Relaxed crystal structures

Sc2MgHf (Pmm2), relaxed in r2SCAN:
{"group": "Pmm2", "cell": {"a": 3.162, "b": 5.262, "c": 5.63}, "sites": [["Sc", "1a", 0, 0, 0], ["Sc", "1b", 0, 0.5, 0.3395], ["Mg", "1c", 0.5, 0, 0.5171], ["Hf", "1d", 0.5, 0.5, 0.8412]]}

Sc5Rh15B (P4/mmm), relaxed in r2SCAN:
{"group": "P4/mmm", "cell": {"a": 3.981, "c": 19.295}, "sites": [["Sc", "1a", 0, 0, 0], ["Sc", "2g", 0, 0, 0.1986], ["Sc", "2g", 0, 0, 0.395], ["Rh", "1c", 0.5, 0.5, 0], ["Rh", "2e", 0, 0.5, 0.5], ["Rh", "2h", 0.5, 0.5, 0.1959], ["Rh", "2h", 0.5, 0.5, 0.3922], ["Rh", "4i", 0, 0.5, 0.0984], ["Rh", "4i", 0, 0.5, 0.296], ["B", "1d", 0.5, 0.5, 0.5]]}
